Relaxed structures: Rb2CuAgHfTe4

Hydrostatic pressure was applied to Rb2CuAgHfTe4. The atoms and the lattice relaxed at each pressure.

Rb2CuAgHfTe4 (C222), relaxed in HSE06 (VASP):
{"group": "C222", "cell": {"a": 6.535, "b": 14.988, "c": 6.302}, "sites": [["Ag", "2a", 0, 0, 0], ["Cu", "2c", 0, 0.5, 0.5], ["Hf", "2b", 0, 0.5, 0], ["Rb", "4k", 0.25, 0.25, 0.2466], ["Te", "8l", 0.2333, 0.3955, 0.7435]]}

Rb2CuAgHfTe4 (C222), at 1 GPa, relaxed in HSE06 (VASP):
{"group": "C222", "cell": {"a": 6.437, "b": 14.719, "c": 6.226}, "sites": [["Ag", "2a", 0, 0, 0], ["Cu", "2c", 0, 0.5, 0.5], ["Hf", "2b", 0, 0.5, 0], ["Rb", "4k", 0.25, 0.25, 0.2458], ["Te", "8l", 0.2359, 0.3935, 0.7412]]}

Rb2CuAgHfTe4 (C222), at 1 GPa, relaxed in PBEsol (GPAW):
{"group": "C222", "cell": {"a": 6.28, "b": 14.399, "c": 6.113}, "sites": [["Ag", "2a", 0, 0, 0], ["Cu", "2c", 0, 0.5, 0.5], ["Hf", "2b", 0, 0.5, 0], ["Rb", "4k", 0.25, 0.25, 0.2416], ["Te", "8l", 0.2422, 0.3921, 0.7342]]}

Rb2CuAgHfTe4 (C222), at 1 GPa, relaxed in r2SCAN (VASP):
{"group": "C222", "cell": {"a": 6.395, "b": 14.721, "c": 6.192}, "sites": [["Ag", "2a", 0, 0, 0], ["Cu", "2c", 0, 0.5, 0.5], ["Hf", "2b", 0, 0.5, 0], ["Rb", "4k", 0.25, 0.25, 0.2444], ["Te", "8l", 0.2377, 0.3936, 0.7376]]}

Rb2CuAgHfTe4 (C222), at 2 GPa, relaxed in HSE06 (VASP):
{"group": "C222", "cell": {"a": 6.36, "b": 14.491, "c": 6.167}, "sites": [["Ag", "2a", 0, 0, 0], ["Cu", "2c", 0, 0.5, 0.5], ["Hf", "2b", 0, 0.5, 0], ["Rb", "4k", 0.25, 0.25, 0.2449], ["Te", "8l", 0.2381, 0.3918, 0.7391]]}

Rb2CuAgHfTe4 (C222), at 2 GPa, relaxed in PBEsol (GPAW):
{"group": "C222", "cell": {"a": 6.219, "b": 14.193, "c": 6.065}, "sites": [["Ag", "2a", 0, 0, 0], ["Cu", "2c", 0, 0.5, 0.5], ["Hf", "2b", 0, 0.5, 0], ["Rb", "4k", 0.25, 0.25, 0.2403], ["Te", "8l", 0.244, 0.3905, 0.7325]]}

Rb2CuAgHfTe4 (C222), at 2 GPa, relaxed in r2SCAN (VASP):
{"group": "C222", "cell": {"a": 6.323, "b": 14.521, "c": 6.138}, "sites": [["Ag", "2a", 0, 0, 0], ["Cu", "2c", 0, 0.5, 0.5], ["Hf", "2b", 0, 0.5, 0], ["Rb", "4k", 0.25, 0.25, 0.2432], ["Te", "8l", 0.2397, 0.392, 0.7358]]}

Rb2CuAgHfTe4 (C222), at 3 GPa, relaxed in HSE06 (VASP):
{"group": "C222", "cell": {"a": 6.293, "b": 14.304, "c": 6.115}, "sites": [["Ag", "2a", 0, 0, 0], ["Cu", "2c", 0, 0.5, 0.5], ["Hf", "2b", 0, 0.5, 0], ["Rb", "4k", 0.25, 0.25, 0.2438], ["Te", "8l", 0.2401, 0.3905, 0.7373]]}

Rb2CuAgHfTe4 (C222), at 3 GPa, relaxed in PBEsol (GPAW):
{"group": "C222", "cell": {"a": 6.167, "b": 14.022, "c": 6.023}, "sites": [["Ag", "2a", 0, 0, 0], ["Cu", "2c", 0, 0.5, 0.5], ["Hf", "2b", 0, 0.5, 0], ["Rb", "4k", 0.25, 0.25, 0.239], ["Te", "8l", 0.2456, 0.3893, 0.7309]]}

Rb2CuAgHfTe4 (C222), at 3 GPa, relaxed in r2SCAN (VASP):
{"group": "C222", "cell": {"a": 6.263, "b": 14.352, "c": 6.09}, "sites": [["Ag", "2a", 0, 0, 0], ["Cu", "2c", 0, 0.5, 0.5], ["Hf", "2b", 0, 0.5, 0], ["Rb", "4k", 0.25, 0.25, 0.2419], ["Te", "8l", 0.2414, 0.3908, 0.7341]]}

Rb2CuAgHfTe4 (C222), at 4 GPa, relaxed in HSE06 (VASP):
{"group": "C222", "cell": {"a": 6.237, "b": 14.148, "c": 6.07}, "sites": [["Ag", "2a", 0, 0, 0], ["Cu", "2c", 0, 0.5, 0.5], ["Hf", "2b", 0, 0.5, 0], ["Rb", "4k", 0.25, 0.25, 0.2426], ["Te", "8l", 0.2417, 0.3893, 0.7357]]}

Rb2CuAgHfTe4 (C222), at 4 GPa, relaxed in PBEsol (GPAW):
{"group": "C222", "cell": {"a": 6.121, "b": 13.875, "c": 5.985}, "sites": [["Ag", "2a", 0, 0, 0], ["Cu", "2c", 0, 0.5, 0.5], ["Hf", "2b", 0, 0.5, 0], ["Rb", "4k", 0.25, 0.25, 0.2377], ["Te", "8l", 0.2471, 0.3882, 0.7295]]}

Rb2CuAgHfTe4 (C222), at 4 GPa, relaxed in r2SCAN (VASP):
{"group": "C222", "cell": {"a": 6.211, "b": 14.201, "c": 6.049}, "sites": [["Ag", "2a", 0, 0, 0], ["Cu", "2c", 0, 0.5, 0.5], ["Hf", "2b", 0, 0.5, 0], ["Rb", "4k", 0.25, 0.25, 0.2407], ["Te", "8l", 0.243, 0.3898, 0.7326]]}
